Relaxed structures from a DFT study of C2H4 adsorbed on Si-terminated NbSi2(10-12)

They can include metastable forms and reference structures, such as a clean host or a free molecule. Learned potentials proposed many of the starting structures, and made any amorphous part.

A slab (C2H4Nb27Si60), relaxed in rev-vdW-DF2 with the first 45 atoms held:
93
Lattice="14.3393 0 0 -4.658 10.7008 0 0 0 22.5" pbc="T T F"
Si 10.837 1.617 6
Si 6.56 2.243 6.037
Si -0.275 5.184 6
Si 9.787 5.81 6.037
Si 2.952 8.751 6
Si -1.325 9.377 6.037
Si 13.782 0.504 6.487
Si 2.67 4.071 6.487
Si 5.897 7.638 6.487
Nb 8.364 0.541 6.881
Si 4.105 1.081 6.863
Nb 11.592 4.108 6.881
Si 7.332 4.648 6.863
Nb 0.479 7.674 6.881
Si 10.559 8.215 6.863
Nb 0.284 2.986 7.313
Nb 3.511 6.553 7.313
Nb 6.738 10.12 7.313
Nb 1.702 0.082 7.744
Nb 4.929 3.648 7.744
Nb 8.156 7.215 7.744
Si 9.119 3.031 7.763
Si -1.993 6.598 7.763
Si 1.234 10.165 7.763
Si 12.238 1.901 8.138
Si 1.126 5.468 8.138
Si 4.353 9.035 8.138
Si 6.803 2.023 8.588
Si 2.526 2.649 8.626
Si 10.03 5.59 8.588
Si 5.753 6.216 8.626
Si -1.082 9.157 8.588
Si 8.981 9.783 8.626
Si 9.748 0.911 9.076
Si -1.364 4.478 9.076
Si 1.863 8.045 9.076
Nb 4.331 0.947 9.47
Si 0.071 1.487 9.451
Nb 7.558 4.514 9.47
Si 3.298 5.054 9.451
Nb 10.785 8.081 9.47
Si 6.525 8.621 9.451
Nb 10.589 3.393 9.901
Nb -0.523 6.96 9.901
Nb 2.704 10.526 9.901
Nb 12.004 0.495 10.307
Si 5.095 3.441 10.311
Nb 0.901 4.06 10.31
Si 8.314 6.994 10.318
Nb 4.124 7.622 10.302
Si -2.811 10.557 10.311
Si 8.229 2.307 10.706
Si 11.449 5.873 10.71
Si 0.334 9.427 10.698
Si 12.835 3.072 11.18
Si 1.723 6.627 11.179
Si 9.175 9.565 11.24
Si 4.954 10.195 11.168
Si 2.723 2.437 11.286
Si 5.953 6.004 11.251
Si 5.704 1.321 11.747
Si 8.944 4.902 11.708
Si -2.182 8.466 11.702
Nb 0.303 1.387 12.032
Nb 3.538 4.961 12.032
Nb 6.766 8.516 12.036
Si 10.464 1.902 12.203
Si -0.657 5.456 12.223
Si 2.593 9.045 12.243
Nb 3.335 0.193 12.368
Nb 6.6 3.775 12.384
Nb 9.811 7.344 12.398
Nb 7.997 0.901 12.839
Nb 0.077 8.012 12.839
Si 12.266 0.231 12.943
Nb 11.195 4.455 12.864
Si 4.376 7.363 12.946
Si 1.153 3.795 12.95
Si 4.265 2.716 13.214
Si 7.424 6.207 13.2
Si -3.715 9.777 13.201
Si 12.791 2.588 13.575
Si 8.92 3.297 13.598
Si 1.699 6.18 13.579
Si -2.186 6.868 13.601
Si 4.945 9.743 13.561
Si 0.982 10.397 13.6
H 3.121 0.745 14.537
C 3.932 1.521 14.715
C 5.215 0.786 15.161
H 6.006 1.485 15.473
H 3.463 2.121 15.518
H 5.006 0.108 16.006

A slab (C2H4Nb27Si60), relaxed in rev-vdW-DF2 with the first 45 atoms held:
93
Lattice="14.3393 0 0 -4.658 10.7008 0 0 0 22.5" pbc="T T F"
Si 10.837 1.617 6
Si 6.56 2.243 6.037
Si -0.275 5.184 6
Si 9.787 5.81 6.037
Si 2.952 8.751 6
Si -1.325 9.377 6.037
Si 13.782 0.504 6.487
Si 2.67 4.071 6.487
Si 5.897 7.638 6.487
Nb 8.364 0.541 6.881
Si 4.105 1.081 6.863
Nb 11.592 4.108 6.881
Si 7.332 4.648 6.863
Nb 0.479 7.674 6.881
Si 10.559 8.215 6.863
Nb 0.284 2.986 7.313
Nb 3.511 6.553 7.313
Nb 6.738 10.12 7.313
Nb 1.702 0.082 7.744
Nb 4.929 3.648 7.744
Nb 8.156 7.215 7.744
Si 9.119 3.031 7.763
Si -1.993 6.598 7.763
Si 1.234 10.165 7.763
Si 12.238 1.901 8.138
Si 1.126 5.468 8.138
Si 4.353 9.035 8.138
Si 6.803 2.023 8.588
Si 2.526 2.649 8.626
Si 10.03 5.59 8.588
Si 5.753 6.216 8.626
Si -1.082 9.157 8.588
Si 8.981 9.783 8.626
Si 9.748 0.911 9.076
Si -1.364 4.478 9.076
Si 1.863 8.045 9.076
Nb 4.331 0.947 9.47
Si 0.071 1.487 9.451
Nb 7.558 4.514 9.47
Si 3.298 5.054 9.451
Nb 10.785 8.081 9.47
Si 6.525 8.621 9.451
Nb 10.589 3.393 9.901
Nb -0.523 6.96 9.901
Nb 2.704 10.526 9.901
Nb 12.008 0.487 10.293
Si 5.081 3.422 10.311
Nb 0.891 4.062 10.309
Si 8.323 7.009 10.31
Nb 4.131 7.624 10.313
Si -2.796 10.562 10.32
Si 8.221 2.294 10.697
Si 11.451 5.861 10.707
Si 0.338 9.435 10.707
Si 2.72 2.429 11.243
Si 12.835 3.068 11.185
Si 1.726 6.638 11.182
Si 9.189 9.576 11.242
Si 4.946 10.192 11.161
Si 5.953 5.988 11.334
Si 5.707 1.317 11.701
Si -2.164 8.471 11.706
Si 8.898 4.896 11.766
Nb 0.31 1.385 12.041
Nb 3.535 4.95 12.044
Nb 6.774 8.545 12.015
Si 10.485 1.885 12.192
Si -0.645 5.465 12.214
Si 2.565 9.017 12.208
Nb 3.369 0.202 12.402
Nb 6.585 3.714 12.403
Nb 9.839 7.349 12.371
Nb 7.976 0.89 12.837
Si 12.272 0.239 12.924
Si 1.152 3.796 12.947
Nb 11.189 4.459 12.871
Si 4.389 7.394 12.946
Nb 0.084 8.028 12.866
Si 4.167 2.627 13.204
Si 7.501 6.368 13.239
Si -3.686 9.775 13.203
Si 12.806 2.61 13.584
Si 1.676 6.155 13.579
Si -2.19 6.846 13.585
Si 5.003 9.812 13.568
Si 1.063 10.431 13.611
Si 8.868 3.314 13.666
H 6.413 3.723 14.57
C 7.455 4.099 14.835
C 7.395 5.615 15
H 6.463 5.929 15.502
H 8.24 6.007 15.589
H 7.611 3.544 15.778

A slab (C2H4Nb27Si60), relaxed in rev-vdW-DF2 with the first 45 atoms held:
93
Lattice="14.3393 0 0 -4.658 10.7008 0 0 0 22.5" pbc="T T F"
Si 10.837 1.617 6
Si 6.56 2.243 6.037
Si -0.275 5.184 6
Si 9.787 5.81 6.037
Si 2.952 8.751 6
Si -1.325 9.377 6.037
Si 13.782 0.504 6.487
Si 2.67 4.071 6.487
Si 5.897 7.638 6.487
Nb 8.364 0.541 6.881
Si 4.105 1.081 6.863
Nb 11.592 4.108 6.881
Si 7.332 4.648 6.863
Nb 0.479 7.674 6.881
Si 10.559 8.215 6.863
Nb 0.284 2.986 7.313
Nb 3.511 6.553 7.313
Nb 6.738 10.12 7.313
Nb 1.702 0.082 7.744
Nb 4.929 3.648 7.744
Nb 8.156 7.215 7.744
Si 9.119 3.031 7.763
Si -1.993 6.598 7.763
Si 1.234 10.165 7.763
Si 12.238 1.901 8.138
Si 1.126 5.468 8.138
Si 4.353 9.035 8.138
Si 6.803 2.023 8.588
Si 2.526 2.649 8.626
Si 10.03 5.59 8.588
Si 5.753 6.216 8.626
Si -1.082 9.157 8.588
Si 8.981 9.783 8.626
Si 9.748 0.911 9.076
Si -1.364 4.478 9.076
Si 1.863 8.045 9.076
Nb 4.331 0.947 9.47
Si 0.071 1.487 9.451
Nb 7.558 4.514 9.47
Si 3.298 5.054 9.451
Nb 10.785 8.081 9.47
Si 6.525 8.621 9.451
Nb 10.589 3.393 9.901
Nb -0.523 6.96 9.901
Nb 2.704 10.526 9.901
Nb 12.005 0.495 10.311
Si 5.067 3.42 10.297
Nb 0.888 4.061 10.309
Si 8.314 7.021 10.305
Nb 4.126 7.624 10.312
Si -2.795 10.57 10.318
Si 8.228 2.284 10.694
Si 11.456 5.865 10.71
Si 0.339 9.438 10.71
Si 12.827 3.071 11.172
Si 1.727 6.627 11.174
Si 9.18 9.591 11.248
Si 4.955 10.182 11.177
Si 2.718 2.433 11.262
Si 5.956 6.018 11.322
Si 5.702 1.318 11.704
Si 8.942 4.903 11.691
Si -2.152 8.479 11.684
Nb 0.301 1.394 12.037
Nb 3.548 4.946 12.036
Nb 6.787 8.518 12.038
Si 10.455 1.922 12.24
Si -0.678 5.47 12.192
Si 2.571 9.024 12.221
Nb 6.552 3.756 12.324
Nb 9.842 7.367 12.338
Nb 3.358 0.206 12.403
Nb 7.963 0.858 12.84
Si 1.135 3.811 12.944
Nb 11.18 4.483 12.887
Nb 0.082 8.011 12.858
Si 12.263 0.228 12.96
Si 4.374 7.359 12.962
Si 4.216 2.642 13.198
Si -3.666 9.777 13.185
Si 7.609 6.232 13.282
Si 12.815 2.626 13.561
Si 8.797 3.242 13.55
Si 1.709 6.165 13.576
Si -2.2 6.918 13.601
Si 4.937 9.733 13.576
Si 1.036 10.428 13.605
H 10.224 5.045 14.887
C 9.248 4.481 14.966
C 8.096 5.523 15.048
H 7.217 5.051 15.516
H 8.388 6.375 15.687
H 9.359 3.914 15.906

A slab (C2H4Nb27Si60), relaxed in rev-vdW-DF2 with the first 45 atoms held:
93
Lattice="14.3393 0 0 -4.658 10.7008 0 0 0 22.5" pbc="T T F"
Si 10.837 1.617 6
Si 6.56 2.243 6.037
Si -0.275 5.184 6
Si 9.787 5.81 6.037
Si 2.952 8.751 6
Si -1.325 9.377 6.037
Si 13.782 0.504 6.487
Si 2.67 4.071 6.487
Si 5.897 7.638 6.487
Nb 8.364 0.541 6.881
Si 4.105 1.081 6.863
Nb 11.592 4.108 6.881
Si 7.332 4.648 6.863
Nb 0.479 7.674 6.881
Si 10.559 8.215 6.863
Nb 0.284 2.986 7.313
Nb 3.511 6.553 7.313
Nb 6.738 10.12 7.313
Nb 1.702 0.082 7.744
Nb 4.929 3.648 7.744
Nb 8.156 7.215 7.744
Si 9.119 3.031 7.763
Si -1.993 6.598 7.763
Si 1.234 10.165 7.763
Si 12.238 1.901 8.138
Si 1.126 5.468 8.138
Si 4.353 9.035 8.138
Si 6.803 2.023 8.588
Si 2.526 2.649 8.626
Si 10.03 5.59 8.588
Si 5.753 6.216 8.626
Si -1.082 9.157 8.588
Si 8.981 9.783 8.626
Si 9.748 0.911 9.076
Si -1.364 4.478 9.076
Si 1.863 8.045 9.076
Nb 4.331 0.947 9.47
Si 0.071 1.487 9.451
Nb 7.558 4.514 9.47
Si 3.298 5.054 9.451
Nb 10.785 8.081 9.47
Si 6.525 8.621 9.451
Nb 10.589 3.393 9.901
Nb -0.523 6.96 9.901
Nb 2.704 10.526 9.901
Si 5.09 3.421 10.324
Nb 0.893 4.065 10.31
Si 8.314 6.987 10.319
Nb 4.115 7.629 10.304
Si -2.796 10.558 10.315
Nb 12 0.503 10.39
Si 8.229 2.302 10.723
Si 11.444 5.882 10.706
Si 0.329 9.441 10.711
Si 2.733 2.429 11.241
Si 12.829 3.047 11.193
Si 5.938 5.987 11.242
Si 1.723 6.628 11.162
Si 9.19 9.54 11.19
Si 4.95 10.209 11.185
Si 5.7 1.326 11.714
Si 8.929 4.894 11.717
Si -2.201 8.465 11.73
Nb 0.33 1.388 11.995
Nb 6.758 8.517 12.039
Nb 3.52 4.944 12.052
Si 10.431 1.911 12.175
Si -0.664 5.51 12.199
Si 2.573 9.04 12.21
Nb 3.345 0.204 12.407
Nb 6.579 3.77 12.417
Nb 9.796 7.344 12.41
Nb 11.218 4.477 12.834
Nb 7.958 0.879 12.865
Si 1.124 3.899 12.934
Si 4.362 7.354 12.931
Nb 0.07 8.036 12.864
Si 12.477 0.187 13.074
Si 4.183 2.637 13.207
Si 7.398 6.211 13.191
Si -3.796 9.827 13.196
Si 8.944 3.294 13.601
Si 1.793 6.31 13.573
Si -2.202 6.867 13.616
Si 4.888 9.683 13.559
Si 1.021 10.435 13.608
Si -1.106 2.986 13.697
C 12.185 0.729 14.928
H 11.126 0.994 15.063
C 13.104 1.903 15.287
H -0.222 1.556 15.546
H 7.724 10.535 15.542
H 12.709 2.494 16.129

A slab (C2H4Nb27Si60), relaxed in rev-vdW-DF2 with the first 45 atoms held:
93
Lattice="14.3393 0 0 -4.658 10.7008 0 0 0 22.5" pbc="T T F"
Si 10.837 1.617 6
Si 6.56 2.243 6.037
Si -0.275 5.184 6
Si 9.787 5.81 6.037
Si 2.952 8.751 6
Si -1.325 9.377 6.037
Si 13.782 0.504 6.487
Si 2.67 4.071 6.487
Si 5.897 7.638 6.487
Nb 8.364 0.541 6.881
Si 4.105 1.081 6.863
Nb 11.592 4.108 6.881
Si 7.332 4.648 6.863
Nb 0.479 7.674 6.881
Si 10.559 8.215 6.863
Nb 0.284 2.986 7.313
Nb 3.511 6.553 7.313
Nb 6.738 10.12 7.313
Nb 1.702 0.082 7.744
Nb 4.929 3.648 7.744
Nb 8.156 7.215 7.744
Si 9.119 3.031 7.763
Si -1.993 6.598 7.763
Si 1.234 10.165 7.763
Si 12.238 1.901 8.138
Si 1.126 5.468 8.138
Si 4.353 9.035 8.138
Si 6.803 2.023 8.588
Si 2.526 2.649 8.626
Si 10.03 5.59 8.588
Si 5.753 6.216 8.626
Si -1.082 9.157 8.588
Si 8.981 9.783 8.626
Si 9.748 0.911 9.076
Si -1.364 4.478 9.076
Si 1.863 8.045 9.076
Nb 4.331 0.947 9.47
Si 0.071 1.487 9.451
Nb 7.558 4.514 9.47
Si 3.298 5.054 9.451
Nb 10.785 8.081 9.47
Si 6.525 8.621 9.451
Nb 10.589 3.393 9.901
Nb -0.523 6.96 9.901
Nb 2.704 10.526 9.901
Nb 12.002 0.493 10.3
Si 5.097 3.439 10.319
Si 8.308 6.994 10.322
Nb 4.12 7.631 10.31
Si -2.788 10.559 10.323
Nb 0.897 4.067 10.359
Si 8.229 2.296 10.711
Si 11.448 5.874 10.713
Si 0.335 9.441 10.712
Si 12.836 3.055 11.15
Si 5.961 6.006 11.249
Si 1.719 6.638 11.187
Si 9.169 9.559 11.235
Si 4.95 10.207 11.176
Si 2.717 2.441 11.293
Si 5.692 1.317 11.748
Si 8.938 4.912 11.708
Si -2.177 8.472 11.713
Nb 0.284 1.375 11.994
Nb 3.54 4.97 12.016
Nb 6.766 8.525 12.032
Si 10.455 1.902 12.214
Si -0.703 5.485 12.181
Si 2.595 9.012 12.206
Nb 3.349 0.206 12.417
Nb 6.606 3.771 12.398
Nb 9.806 7.346 12.406
Nb 0.077 7.995 12.847
Si 12.274 0.307 12.93
Nb 7.959 0.89 12.873
Nb 11.195 4.459 12.863
Si 4.402 7.354 12.955
Si 4.265 2.742 13.187
Si 7.412 6.209 13.218
Si -3.723 9.784 13.199
Si 1.298 3.578 13.276
Si 13.026 2.791 13.547
Si 1.553 5.994 13.534
Si 8.924 3.302 13.592
Si -2.203 6.867 13.61
Si 4.949 9.751 13.571
Si 1.08 10.338 13.584
H 2.927 0.865 14.489
C 3.3 1.926 14.645
C 2.08 2.818 14.903
H 1.28 2.27 15.432
H 3.963 1.824 15.519
H 2.38 3.679 15.524
